Computed properties of KVN2 (Fd-3m)

This crystal was modelled from RbVN2 (Fd-3m; itself a constructed crystal) by replacing Rb by K.

VASP relaxed the cell in HSE06, with PBE PAW potentials (N, K_sv, V_sv), a 520 eV cutoff, Gaussian smearing of 0.02 eV, 25% exact exchange screened at 0.2 1/Å, and energies, forces and stresses corrected to twice the k-points along each axis by r2SCAN's change. A copy was also relaxed with r2SCAN (VASP) and the machine-learned potential PET-OMat-S+D3(BJ).

Computing times, on virtual CPUs of a shared Intel Xeon server
Method | k-points | One run
HSE06 (VASP) | 4×4×4 | 14 min on 16 CPUs
r2SCAN (VASP) | 5×5×5 | 2.4 min on 1 CPU
r2SCAN+SOC (VASP) | 5×5×5 | 3.2 min on 16 CPUs
SCAN+rVV10 (VASP) | 5×5×5 | 4.2 min on 1 CPU
HSE03 (VASP) | 3×3×3 | 3.8 min on 16 CPUs
PET-OMat-S+D3(BJ) | n/a | under 1 s on 1 CPU
One run is the wall time to compute the 8-atom cell from scratch, at fixed geometry with those k-points, plus any analysis of its bands, orbitals and charges, which differs between methods. Semilocal runs correct the energies, forces and stresses of HSE06 (VASP) and HSE03 (VASP) for a coarse k-mesh, and a single run's time leaves them out.

A machine-learned potential finds that this structure, once disturbed, distorts and gains at least 32 meV per atom.

The crystal is cubic (Fd-3m). Its primitive cell in POSCAR format:
KVN2
1.0
0 4.088 4.088
4.088 0 4.088
4.088 4.088 0
N V K
4 2 2
Direct
0.125 0.125 0.125
0.625 0.125 0.125
0.125 0.125 0.625
0.125 0.625 0.125
0 0 0
0.25 0.25 0.25
0.75 0.75 0.75
0.5 0.5 0.5

At 0 K, PBEsol in the program VASP finds it unstable, with imaginary vibration at the zone centre (down to 155i cm⁻¹).

Property | HSE06 | r2SCAN | PET-OMat-S+D3(BJ)
Band gap (eV) | 1.32 | 0.79 | n/a
Formation energy (eV/atom) | −0.818 | −0.939 | −0.787
Volume per atom (Å³) | 17.08 | 17.34 | 17.52
Bulk modulus (GPa) | n/a | n/a | 108
Harmonic-mean electron mass (m_e) | n/a | 0.252 | n/a
Shear modulus (GPa) | n/a | n/a | 30

In HSE06 the gap is nearly direct; the valence edge is mainly N p; the conduction edge is mainly V d. Local-orbital LDA in the program SIESTA disagrees on the formation energy, giving −1.215 eV/atom.